Relaxed structures from a DFT study of CH3F adsorbed on bare C54-TiSi2(001)

They can include metastable forms and reference structures, such as a clean host or a free molecule. Learned potentials proposed many of the starting structures, and made any amorphous part.

A slab (1 C, 1 F, 3 H, 64 Si and 32 Ti atoms), relaxed in r2SCAN+rVV10 with the first 48 atoms held:
101
Lattice="12.5473 0 0 -1.763 12.492 0 0 0 23" pbc="T T F"
Si 4.962 0.254 5
Ti 2.242 0.781 5
Si 12.07 1.307 5
Si 9.447 1.816 5
Ti 6.727 2.342 5
Si 4.008 2.869 5
Si 1.384 3.377 5
Ti 11.212 3.904 5
Si 8.493 4.43 5
Si 5.869 4.939 5
Ti 3.15 5.465 5
Si 0.43 5.992 5
Si 10.354 6.5 5
Ti 7.635 7.027 5
Si 4.915 7.553 5
Si 2.292 8.062 5
Ti -0.428 8.588 5
Si 9.4 9.115 5
Si 6.776 9.623 5
Ti 4.057 10.15 5
Si 1.337 10.676 5
Si -1.286 11.184 5
Ti 8.542 11.711 5
Si 5.822 12.238 5
Ti 0 0 7.127
Si 9.828 0.527 7.127
Si 7.204 1.035 7.127
Ti 4.485 1.562 7.127
Si 1.765 2.088 7.127
Si 11.689 2.596 7.127
Ti 8.97 3.123 7.127
Si 6.25 3.65 7.127
Si 3.627 4.158 7.127
Ti 0.907 4.684 7.127
Si 10.735 5.211 7.127
Si 8.112 5.719 7.127
Ti 5.392 6.246 7.127
Si 2.673 6.773 7.127
Si 0.049 7.281 7.127
Ti 9.877 7.808 7.127
Si 7.157 8.334 7.127
Si 4.534 8.842 7.127
Ti 1.815 9.369 7.127
Si -0.905 9.896 7.127
Si 9.019 10.404 7.127
Ti 6.299 10.931 7.127
Si 3.58 11.457 7.127
Si 0.956 11.965 7.127
Ti 6.276 0 9.247
Ti 2.699 3.122 9.245
Ti -0.879 6.245 9.248
Ti 8.087 9.368 9.247
Si 3.537 0.579 9.291
Si 0.905 1.083 9.275
Si 8.065 2.054 9.26
Si 5.43 2.543 9.288
Si -0.031 3.689 9.317
Si 9.886 4.193 9.256
Ti 7.181 4.685 9.348
Si 4.484 5.182 9.26
Si 1.852 5.666 9.292
Si 8.934 6.824 9.291
Si 6.3 7.318 9.261
Ti 3.603 7.809 9.348
Si 0.905 8.302 9.264
Si 10.823 8.788 9.289
Si 5.353 9.948 9.29
Si 2.723 10.441 9.262
Ti 0.025 10.931 9.341
Si 9.883 11.42 9.258
Si 7.244 11.912 9.289
Ti 10.756 1.562 9.352
Si 11.266 0.018 11.382
Ti 8.595 0.731 11.383
Si 10.203 3.081 11.373
Si 7.694 3.157 11.397
Ti 5.042 3.867 11.382
Ti 9.338 5.511 11.39
Si 6.656 6.212 11.394
Si 4.141 6.292 11.396
Ti 1.447 6.983 11.388
Ti 5.757 8.639 11.389
Si 3.069 9.331 11.395
Si 0.556 9.421 11.396
Ti 10.414 10.097 11.39
Ti 2.177 11.76 11.393
Si -0.518 12.424 11.382
Si 5.848 1.178 11.469
Si 3.158 1.945 11.457
Ti 0.396 2.39 11.477
Si 2.305 4.321 11.455
Si -0.472 5.08 11.471
Si 11.241 7.443 11.461
Si 8.504 8.185 11.469
Si 7.672 10.543 11.471
Si 4.915 11.312 11.47
F 0.2 2.333 13.652
H 0.025 4.195 14.447
H 1.655 3.44 14.532
C 0.585 3.284 14.646
H 0.327 2.837 15.601

A slab (1 C, 1 F, 3 H, 64 Si and 32 Ti atoms), relaxed in r2SCAN+rVV10 with the first 48 atoms held:
101
Lattice="12.5473 0 0 -1.763 12.492 0 0 0 23" pbc="T T F"
Si 4.962 0.254 5
Ti 2.242 0.781 5
Si 12.07 1.307 5
Si 9.447 1.816 5
Ti 6.727 2.342 5
Si 4.008 2.869 5
Si 1.384 3.377 5
Ti 11.212 3.904 5
Si 8.493 4.43 5
Si 5.869 4.939 5
Ti 3.15 5.465 5
Si 0.43 5.992 5
Si 10.354 6.5 5
Ti 7.635 7.027 5
Si 4.915 7.553 5
Si 2.292 8.062 5
Ti -0.428 8.588 5
Si 9.4 9.115 5
Si 6.776 9.623 5
Ti 4.057 10.15 5
Si 1.337 10.676 5
Si -1.286 11.184 5
Ti 8.542 11.711 5
Si 5.822 12.238 5
Ti 0 0 7.127
Si 9.828 0.527 7.127
Si 7.204 1.035 7.127
Ti 4.485 1.562 7.127
Si 1.765 2.088 7.127
Si 11.689 2.596 7.127
Ti 8.97 3.123 7.127
Si 6.25 3.65 7.127
Si 3.627 4.158 7.127
Ti 0.907 4.684 7.127
Si 10.735 5.211 7.127
Si 8.112 5.719 7.127
Ti 5.392 6.246 7.127
Si 2.673 6.773 7.127
Si 0.049 7.281 7.127
Ti 9.877 7.808 7.127
Si 7.157 8.334 7.127
Si 4.534 8.842 7.127
Ti 1.815 9.369 7.127
Si -0.905 9.896 7.127
Si 9.019 10.404 7.127
Ti 6.299 10.931 7.127
Si 3.58 11.457 7.127
Si 0.956 11.965 7.127
Ti 6.272 0.001 9.248
Ti 2.694 3.123 9.246
Ti 11.664 6.245 9.247
Ti 8.09 9.37 9.247
Si 3.54 0.579 9.293
Si 0.908 1.065 9.26
Ti 10.758 1.561 9.347
Si 8.053 2.055 9.257
Si 5.423 2.556 9.317
Si -0.037 3.701 9.288
Si 9.875 4.192 9.26
Si 4.487 5.163 9.275
Si 1.856 5.667 9.29
Si 8.934 6.825 9.289
Si 6.293 7.319 9.258
Ti 3.604 7.806 9.341
Si 0.907 8.298 9.262
Si 10.824 8.789 9.29
Si 5.355 9.949 9.289
Si 2.724 10.437 9.264
Ti 0.026 10.929 9.347
Si 9.876 11.421 9.262
Si 7.243 11.913 9.291
Ti 7.184 4.684 9.352
Si 11.283 0.035 11.395
Ti 8.6 0.735 11.389
Ti 0.35 2.379 11.384
Si 10.245 3.088 11.397
Si 7.737 3.166 11.375
Ti 9.346 5.516 11.383
Si 6.677 6.229 11.381
Si 4.15 6.315 11.382
Ti 1.452 6.978 11.393
Ti 5.763 8.641 11.391
Si 3.073 9.317 11.396
Si 0.56 9.408 11.395
Ti 10.419 10.099 11.389
Ti 2.181 11.754 11.389
Si -0.512 12.447 11.396
Si 5.859 1.165 11.468
Si 3.087 1.927 11.458
Ti 4.998 3.856 11.475
Si 2.232 4.306 11.452
Si -0.456 5.067 11.47
Si 11.263 7.426 11.47
Si 8.505 8.196 11.472
Si 7.672 10.554 11.468
Si 4.934 11.296 11.461
F 5.191 3.929 13.652
H 5.834 2.176 14.451
H 4.061 2.467 14.491
C 5.047 2.903 14.634
H 5.148 3.396 15.597

A slab (1 C, 1 F, 3 H, 64 Si and 32 Ti atoms), relaxed in r2SCAN+rVV10 with the first 48 atoms held:
101
Lattice="12.5473 0 0 -1.763 12.492 0 0 0 23" pbc="T T F"
Si 4.962 0.254 5
Ti 2.242 0.781 5
Si 12.07 1.307 5
Si 9.447 1.816 5
Ti 6.727 2.342 5
Si 4.008 2.869 5
Si 1.384 3.377 5
Ti 11.212 3.904 5
Si 8.493 4.43 5
Si 5.869 4.939 5
Ti 3.15 5.465 5
Si 0.43 5.992 5
Si 10.354 6.5 5
Ti 7.635 7.027 5
Si 4.915 7.553 5
Si 2.292 8.062 5
Ti -0.428 8.588 5
Si 9.4 9.115 5
Si 6.776 9.623 5
Ti 4.057 10.15 5
Si 1.337 10.676 5
Si -1.286 11.184 5
Ti 8.542 11.711 5
Si 5.822 12.238 5
Ti 0 0 7.127
Si 9.828 0.527 7.127
Si 7.204 1.035 7.127
Ti 4.485 1.562 7.127
Si 1.765 2.088 7.127
Si 11.689 2.596 7.127
Ti 8.97 3.123 7.127
Si 6.25 3.65 7.127
Si 3.627 4.158 7.127
Ti 0.907 4.684 7.127
Si 10.735 5.211 7.127
Si 8.112 5.719 7.127
Ti 5.392 6.246 7.127
Si 2.673 6.773 7.127
Si 0.049 7.281 7.127
Ti 9.877 7.808 7.127
Si 7.157 8.334 7.127
Si 4.534 8.842 7.127
Ti 1.815 9.369 7.127
Si -0.905 9.896 7.127
Si 9.019 10.404 7.127
Ti 6.299 10.931 7.127
Si 3.58 11.457 7.127
Si 0.956 11.965 7.127
Ti 6.277 0 9.247
Ti 2.699 3.122 9.246
Ti -0.879 6.244 9.248
Ti 8.087 9.368 9.247
Si 3.536 0.578 9.289
Si 0.905 1.083 9.275
Si 8.065 2.053 9.259
Si 5.431 2.542 9.288
Si -0.031 3.688 9.316
Si 9.886 4.192 9.257
Ti 7.181 4.685 9.347
Si 4.484 5.181 9.259
Si 1.853 5.665 9.293
Si 8.934 6.824 9.291
Si 6.3 7.317 9.262
Ti 3.603 7.809 9.347
Si 0.905 8.302 9.263
Si 10.823 8.788 9.289
Si 5.354 9.947 9.29
Si 2.723 10.44 9.262
Ti 0.025 10.932 9.342
Si 9.884 11.419 9.258
Si 7.244 11.912 9.289
Ti 10.756 1.561 9.352
Si 11.265 0.016 11.382
Ti 8.595 0.73 11.383
Si 10.202 3.079 11.376
Si 7.692 3.157 11.396
Ti 5.039 3.865 11.382
Ti 9.339 5.511 11.388
Si 6.657 6.21 11.395
Si 4.14 6.291 11.394
Ti 1.448 6.984 11.388
Ti 5.758 8.638 11.389
Si 3.071 9.33 11.395
Si 0.557 9.42 11.395
Ti 10.416 10.097 11.39
Ti 2.179 11.76 11.393
Si -0.516 12.426 11.383
Si 5.849 1.178 11.47
Si 3.158 1.937 11.452
Ti 0.392 2.391 11.476
Si 2.302 4.316 11.463
Si -0.463 5.079 11.466
Si 11.242 7.44 11.462
Si 8.506 8.185 11.469
Si 7.671 10.542 11.472
Si 4.916 11.311 11.47
F 0.194 2.3 13.651
H 1.134 3.926 14.42
C 0.257 3.324 14.643
H 11.89 3.907 14.557
H 0.335 2.81 15.597

A slab (1 C, 1 F, 3 H, 64 Si and 32 Ti atoms), relaxed in r2SCAN+rVV10 with the first 48 atoms held:
101
Lattice="12.5473 0 0 -1.763 12.492 0 0 0 23" pbc="T T F"
Si 4.962 0.254 5
Ti 2.242 0.781 5
Si 12.07 1.307 5
Si 9.447 1.816 5
Ti 6.727 2.342 5
Si 4.008 2.869 5
Si 1.384 3.377 5
Ti 11.212 3.904 5
Si 8.493 4.43 5
Si 5.869 4.939 5
Ti 3.15 5.465 5
Si 0.43 5.992 5
Si 10.354 6.5 5
Ti 7.635 7.027 5
Si 4.915 7.553 5
Si 2.292 8.062 5
Ti -0.428 8.588 5
Si 9.4 9.115 5
Si 6.776 9.623 5
Ti 4.057 10.15 5
Si 1.337 10.676 5
Si -1.286 11.184 5
Ti 8.542 11.711 5
Si 5.822 12.238 5
Ti 0 0 7.127
Si 9.828 0.527 7.127
Si 7.204 1.035 7.127
Ti 4.485 1.562 7.127
Si 1.765 2.088 7.127
Si 11.689 2.596 7.127
Ti 8.97 3.123 7.127
Si 6.25 3.65 7.127
Si 3.627 4.158 7.127
Ti 0.907 4.684 7.127
Si 10.735 5.211 7.127
Si 8.112 5.719 7.127
Ti 5.392 6.246 7.127
Si 2.673 6.773 7.127
Si 0.049 7.281 7.127
Ti 9.877 7.808 7.127
Si 7.157 8.334 7.127
Si 4.534 8.842 7.127
Ti 1.815 9.369 7.127
Si -0.905 9.896 7.127
Si 9.019 10.404 7.127
Ti 6.299 10.931 7.127
Si 3.58 11.457 7.127
Si 0.956 11.965 7.127
Ti 6.271 -0.001 9.248
Ti 2.698 3.124 9.247
Ti 11.663 6.248 9.247
Ti 8.086 9.369 9.246
Si 3.541 0.58 9.289
Si 0.9 1.074 9.257
Ti 10.758 1.562 9.339
Si 8.061 2.052 9.262
Si 5.432 2.544 9.289
Si -0.039 3.703 9.29
Si 9.88 4.189 9.265
Ti 7.182 4.684 9.348
Si 4.485 5.174 9.261
Si 1.851 5.668 9.29
Si 8.932 6.825 9.292
Si 6.301 7.31 9.259
Ti 3.604 7.806 9.348
Si 0.9 8.299 9.257
Si 10.816 8.803 9.317
Si 5.354 9.949 9.288
Si 2.72 10.438 9.261
Si 9.877 11.412 9.277
Si 7.25 11.913 9.291
Ti 0.028 10.93 9.351
Si 11.306 0.079 11.386
Ti 8.608 0.735 11.392
Ti 0.372 2.396 11.392
Si 10.233 3.069 11.398
Si 7.718 3.163 11.395
Ti 5.029 3.853 11.388
Ti 9.342 5.512 11.391
Si 6.643 6.201 11.395
Si 4.127 6.279 11.394
Ti 1.445 6.979 11.39
Ti 5.742 8.624 11.381
Si 3.083 9.332 11.397
Si 0.57 9.406 11.376
Ti 2.19 11.76 11.383
Si -0.472 12.479 11.379
Si 5.869 1.182 11.47
Si 3.116 1.951 11.472
Si 2.281 4.308 11.468
Si -0.459 5.052 11.46
Si 11.256 7.416 11.47
Si 8.487 8.169 11.458
Ti 10.391 10.107 11.475
Si 7.625 10.546 11.453
Si 4.937 11.317 11.473
F 10.609 10.114 13.652
H 8.756 10.019 14.473
H 9.565 11.625 14.518
C 9.688 10.552 14.649
H 10.139 10.303 15.605

A slab (1 C, 1 F, 3 H, 64 Si and 32 Ti atoms), relaxed in rev-vdW-DF2 with the first 48 atoms held:
101
Lattice="12.6175 0 0 -1.7729 12.5619 0 0 0 23.1288" pbc="T T F"
Si 4.99 0.255 5.028
Ti 2.255 0.785 5.028
Si 12.138 1.314 5.028
Si 9.5 1.826 5.028
Ti 6.765 2.355 5.028
Si 4.03 2.885 5.028
Si 1.392 3.396 5.028
Ti 11.275 3.926 5.028
Si 8.541 4.455 5.028
Si 5.902 4.967 5.028
Ti 3.168 5.496 5.028
Si 0.432 6.026 5.028
Si 10.412 6.536 5.028
Ti 7.678 7.066 5.028
Si 4.942 7.595 5.028
Si 2.305 8.107 5.028
Ti -0.43 8.636 5.028
Si 9.453 9.166 5.028
Si 6.814 9.677 5.028
Ti 4.08 10.207 5.028
Si 1.344 10.736 5.028
Si -1.293 11.247 5.028
Ti 8.59 11.777 5.028
Si 5.855 12.306 5.028
Ti 0 0 7.167
Si 9.883 0.53 7.167
Si 7.244 1.041 7.167
Ti 4.51 1.571 7.167
Si 1.775 2.1 7.167
Si 11.755 2.611 7.167
Ti 9.02 3.141 7.167
Si 6.285 3.67 7.167
Si 3.647 4.181 7.167
Ti 0.912 4.71 7.167
Si 10.795 5.24 7.167
Si 8.157 5.751 7.167
Ti 5.422 6.281 7.167
Si 2.688 6.811 7.167
Si 0.049 7.322 7.167
Ti 9.932 7.852 7.167
Si 7.197 8.381 7.167
Si 4.559 8.892 7.167
Ti 1.825 9.421 7.167
Si -0.91 9.951 7.167
Si 9.069 10.462 7.167
Ti 6.334 10.992 7.167
Si 3.6 11.521 7.167
Si 0.961 12.032 7.167
Ti 6.312 0 9.299
Si 3.563 0.578 9.339
Si 0.906 1.083 9.329
Si 8.113 2.072 9.312
Si 5.453 2.56 9.337
Ti 2.714 3.139 9.298
Si 9.936 4.211 9.309
Si 4.513 5.217 9.312
Si 1.855 5.701 9.341
Ti -0.885 6.281 9.3
Si 8.99 6.859 9.34
Si 6.331 7.352 9.314
Si 0.914 8.355 9.316
Si 10.876 8.841 9.339
Ti 8.132 9.421 9.299
Si 5.39 10 9.339
Si 2.735 10.492 9.315
Si 9.943 11.49 9.311
Si 7.277 11.982 9.338
Ti 10.816 1.571 9.396
Si -0.025 3.707 9.367
Ti 7.221 4.712 9.392
Ti 3.623 7.853 9.392
Ti 0.025 10.993 9.385
Si 11.323 0.037 11.448
Ti 8.637 0.744 11.436
Si 10.269 3.083 11.44
Ti 5.059 3.893 11.435
Ti 9.398 5.536 11.443
Ti 1.446 7.03 11.441
Ti 5.797 8.679 11.444
Ti 10.465 10.162 11.444
Ti 2.201 11.819 11.447
Si -0.508 12.475 11.449
Si 5.87 1.193 11.532
Si 3.188 1.94 11.517
Ti 0.406 2.398 11.528
Si 7.731 3.196 11.462
Si 2.299 4.355 11.515
Si -0.462 5.104 11.533
Si 6.7 6.226 11.46
Si 4.154 6.345 11.463
Si 11.289 7.492 11.525
Si 8.569 8.222 11.531
Si 3.093 9.362 11.461
Si 0.55 9.494 11.462
Si 7.693 10.615 11.531
Si 4.963 11.366 11.532
F 0.215 2.33 13.733
H -0.046 4.217 14.484
H 1.617 3.512 14.635
C 0.541 3.322 14.721
H 0.267 2.884 15.687

A slab (1 C, 1 F, 3 H, 64 Si and 32 Ti atoms), relaxed in vdW-DF2 with the first 48 atoms held:
101
Lattice="12.8861 0 0 -1.8106 12.8293 0 0 0 23.621" pbc="T T F"
Si 5.096 0.261 5.135
Ti 2.303 0.802 5.135
Si 12.396 1.342 5.135
Si 9.702 1.865 5.135
Ti 6.909 2.405 5.135
Si 4.116 2.946 5.135
Si 1.421 3.468 5.135
Ti 11.515 4.009 5.135
Si 8.722 4.55 5.135
Si 6.028 5.072 5.135
Ti 3.235 5.613 5.135
Si 0.442 6.154 5.135
Si 10.634 6.676 5.135
Ti 7.841 7.217 5.135
Si 5.048 7.757 5.135
Si 2.354 8.28 5.135
Ti -0.44 8.82 5.135
Si 9.654 9.361 5.135
Si 6.959 9.883 5.135
Ti 4.166 10.424 5.135
Si 1.373 10.964 5.135
Si -1.321 11.486 5.135
Ti 8.773 12.027 5.135
Si 5.979 12.568 5.135
Ti 0 0 7.319
Si 10.093 0.541 7.319
Si 7.399 1.063 7.319
Ti 4.606 1.604 7.319
Si 1.813 2.144 7.319
Si 12.005 2.666 7.319
Ti 9.212 3.207 7.319
Si 6.419 3.749 7.319
Si 3.725 4.27 7.319
Ti 0.931 4.811 7.319
Si 11.025 5.352 7.319
Si 8.331 5.873 7.319
Ti 5.538 6.415 7.319
Si 2.745 6.956 7.319
Si 0.05 7.478 7.319
Ti 10.144 8.019 7.319
Si 7.35 8.559 7.319
Si 4.656 9.081 7.319
Ti 1.864 9.622 7.319
Si -0.929 10.163 7.319
Si 9.262 10.685 7.319
Ti 6.469 11.226 7.319
Si 3.677 11.766 7.319
Si 0.982 12.288 7.319
Si 4.687 5.27 9.43
Si 3.615 0.612 9.48
Ti 11.038 1.588 9.525
Si 8.233 2.213 9.498
Si 5.58 2.57 9.482
Si 10.188 4.239 9.501
Si 1.783 5.926 9.461
Ti -0.899 6.416 9.533
Si 9.147 6.999 9.533
Si 6.528 7.429 9.523
Ti 3.74 7.997 9.529
Si 0.972 8.604 9.536
Si 11.129 9.008 9.491
Si 5.653 10.116 9.479
Si 2.714 10.719 9.454
Si 10.255 11.736 9.469
Si 7.28 12.311 9.491
Si 0.895 1.082 9.571
Ti 2.757 3.23 9.571
Si 0.02 3.752 9.552
Ti 7.35 4.832 9.576
Ti 8.328 9.649 9.605
Ti 0.028 11.238 9.573
Ti 4.626 12.793 9.568
Si 4.029 10.13 11.411
Si 8.842 12.211 11.363
Si 3.49 5.978 11.457
Ti 8.601 0.865 11.6
Si 10.528 3.039 11.631
Ti 5.112 3.889 11.592
Ti 9.698 5.596 11.596
Ti 1.263 7.18 11.612
Ti 6.23 8.863 11.633
Ti 10.721 10.377 11.609
Ti 2.228 12.04 11.603
Si 5.709 1.369 11.715
Si 3.196 1.657 11.696
Ti 0.453 2.48 11.728
Si 8.06 3.425 11.702
Si 11.52 7.927 11.745
Si 0.794 9.755 11.717
Si -0.807 12.713 11.709
Si 6.065 6.302 11.758
Si 9.018 8.113 11.795
Si -0.702 5.678 12.169
Si 2.584 3.865 12.386
Si 4.794 12.176 12.533
Si 8.255 10.182 12.604
F -0.018 2.236 13.945
H -0.544 4.01 14.857
C 0.045 3.133 15.11
H 1.095 3.372 15.252
H 12.511 2.562 15.931

A slab (1 C, 1 F, 3 H, 64 Si and 32 Ti atoms), relaxed in optB88-vdW with the first 48 atoms held:
101
Lattice="12.6778 0 0 -1.7814 12.6219 0 0 0 23.2392" pbc="T T F"
Si 5.014 0.257 5.052
Ti 2.265 0.789 5.052
Si 12.195 1.321 5.052
Si 9.545 1.835 5.052
Ti 6.797 2.366 5.052
Si 4.05 2.899 5.052
Si 1.398 3.412 5.052
Ti 11.329 3.945 5.052
Si 8.581 4.476 5.052
Si 5.93 4.99 5.052
Ti 3.183 5.522 5.052
Si 0.434 6.054 5.052
Si 10.462 6.568 5.052
Ti 7.714 7.1 5.052
Si 4.966 7.632 5.052
Si 2.316 8.146 5.052
Ti -0.433 8.677 5.052
Si 9.498 9.21 5.052
Si 6.847 9.723 5.052
Ti 4.099 10.256 5.052
Si 1.351 10.787 5.052
Si -1.299 11.3 5.052
Ti 8.631 11.833 5.052
Si 5.883 12.365 5.052
Ti 0 0 7.201
Si 9.93 0.532 7.201
Si 7.279 1.046 7.201
Ti 4.532 1.578 7.201
Si 1.783 2.11 7.201
Si 11.811 2.623 7.201
Ti 9.063 3.156 7.201
Si 6.315 3.688 7.201
Si 3.665 4.201 7.201
Ti 0.916 4.733 7.201
Si 10.847 5.265 7.201
Si 8.196 5.779 7.201
Ti 5.448 6.311 7.201
Si 2.701 6.843 7.201
Si 0.049 7.357 7.201
Ti 9.98 7.889 7.201
Si 7.231 8.421 7.201
Si 4.581 8.934 7.201
Ti 1.834 9.466 7.201
Si -0.914 9.999 7.201
Si 9.113 10.512 7.201
Ti 6.364 11.045 7.201
Si 3.617 11.576 7.201
Si 0.966 12.089 7.201
Ti 6.342 0.002 9.335
Ti 2.726 3.152 9.332
Si 9.981 4.229 9.348
Ti -0.888 6.312 9.336
Ti 8.171 9.463 9.335
Si 3.577 0.592 9.376
Si 0.906 1.094 9.371
Ti 10.868 1.579 9.442
Si 8.156 2.079 9.354
Si 5.481 2.564 9.37
Si -0.024 3.732 9.415
Ti 7.256 4.735 9.446
Si 4.54 5.244 9.352
Si 1.865 5.719 9.385
Si 9.032 6.899 9.374
Si 6.357 7.392 9.356
Ti 3.641 7.89 9.439
Si 0.924 8.391 9.358
Si 10.931 8.874 9.372
Si 5.416 10.056 9.382
Si 2.742 10.543 9.353
Ti 0.025 11.045 9.441
Si 9.996 11.547 9.35
Si 7.31 12.031 9.382
Si 11.354 0.002 11.501
Ti 8.678 0.735 11.47
Si 10.327 3.121 11.489
Si 7.797 3.187 11.516
Ti 5.111 3.91 11.46
Ti 9.422 5.563 11.469
Si 4.166 6.345 11.514
Si 6.705 6.285 11.515
Ti 1.459 7.05 11.475
Ti 5.823 8.737 11.477
Si 3.124 9.443 11.512
Si 0.588 9.512 11.516
Ti 10.537 10.205 11.468
Ti 2.183 11.879 11.471
Si -0.552 12.557 11.498
Si 5.878 1.196 11.587
Si 3.219 1.967 11.577
Ti 0.408 2.419 11.566
Si 2.343 4.332 11.589
Si -0.498 5.186 11.616
Si 11.329 7.532 11.576
Si 8.625 8.26 11.584
Si 7.776 10.604 11.619
Si 4.944 11.48 11.619
F 0.197 2.348 13.774
H 0.01 4.227 14.563
H 1.647 3.469 14.677
C 0.571 3.314 14.777
H 0.296 2.868 15.735

A slab (1 C, 1 F, 3 H, 64 Si and 32 Ti atoms), relaxed in RPBE with the first 48 atoms held:
101
Lattice="12.7079 0 0 -1.7856 12.6519 0 0 0 23.2944" pbc="T T F"
Si 5.026 0.257 5.064
Ti 2.271 0.791 5.064
Si 12.225 1.324 5.064
Si 9.568 1.839 5.064
Ti 6.813 2.372 5.064
Si 4.059 2.906 5.064
Si 1.402 3.42 5.064
Ti 11.355 3.954 5.064
Si 8.602 4.487 5.064
Si 5.944 5.002 5.064
Ti 3.19 5.535 5.064
Si 0.435 6.069 5.064
Si 10.486 6.583 5.064
Ti 7.733 7.117 5.064
Si 4.978 7.65 5.064
Si 2.321 8.165 5.064
Ti -0.433 8.698 5.064
Si 9.52 9.232 5.064
Si 6.863 9.746 5.064
Ti 4.109 10.28 5.064
Si 1.354 10.813 5.064
Si -1.302 11.327 5.064
Ti 8.651 11.861 5.064
Si 5.896 12.395 5.064
Ti 0 0 7.218
Si 9.954 0.534 7.218
Si 7.296 1.048 7.218
Ti 4.542 1.582 7.218
Si 1.788 2.115 7.218
Si 11.839 2.629 7.218
Ti 9.085 3.163 7.218
Si 6.33 3.697 7.218
Si 3.673 4.211 7.218
Ti 0.919 4.744 7.218
Si 10.872 5.278 7.218
Si 8.216 5.792 7.218
Ti 5.461 6.326 7.218
Si 2.707 6.86 7.218
Si 0.05 7.374 7.218
Ti 10.003 7.908 7.218
Si 7.249 8.441 7.218
Si 4.592 8.955 7.218
Ti 1.838 9.489 7.218
Si -0.917 10.023 7.218
Si 9.134 10.537 7.218
Ti 6.38 11.071 7.218
Si 3.626 11.604 7.218
Si 0.968 12.118 7.218
Ti 6.356 0 9.362
Si 3.583 0.583 9.409
Si 0.915 1.094 9.397
Si 8.168 2.085 9.378
Si 5.498 2.576 9.407
Ti 2.734 3.161 9.361
Si -0.03 3.735 9.442
Si 10.011 4.242 9.373
Si 4.543 5.252 9.378
Si 1.874 5.741 9.41
Ti -0.89 6.325 9.363
Si 9.05 6.91 9.41
Si 6.38 7.407 9.38
Si 0.918 8.413 9.382
Si 10.959 8.903 9.409
Ti 8.191 9.488 9.362
Si 5.423 10.073 9.41
Si 2.757 10.569 9.38
Si 10.011 11.571 9.376
Si 7.335 12.066 9.409
Ti 10.893 1.582 9.462
Ti 7.273 4.745 9.459
Ti 3.649 7.908 9.459
Ti 0.025 11.072 9.452
Si 11.404 0.029 11.522
Ti 8.696 0.748 11.523
Si 10.346 3.113 11.514
Si 7.792 3.21 11.535
Ti 5.094 3.919 11.519
Ti 9.468 5.576 11.527
Si 6.747 6.281 11.534
Si 4.185 6.379 11.536
Ti 1.452 7.078 11.526
Ti 5.842 8.743 11.529
Si 3.115 9.439 11.534
Si 0.556 9.552 11.535
Ti 10.537 10.233 11.528
Ti 2.22 11.903 11.531
Si -0.515 12.576 11.522
Si 5.907 1.205 11.606
Si 3.215 1.948 11.59
Ti 0.412 2.417 11.622
Si 2.309 4.39 11.589
Si -0.463 5.137 11.61
Si 11.366 7.548 11.598
Si 8.635 8.278 11.604
Si 7.746 10.693 11.606
Si 5.003 11.445 11.606
F 0.206 2.325 13.98
H 1.742 3.313 14.91
H 0.143 4.161 14.894
C 0.659 3.203 15.024
H 0.392 2.72 15.971

The free adsorbate (1 C, 1 F and 3 H atoms), relaxed in optB88-vdW:
5
pbc="F F F"
C -0.007 0.025 -0.065
H -0.757 -0.579 -0.586
H 0.958 -0.043 -0.578
H -0.334 1.068 -0.006
F 0.141 -0.471 1.235
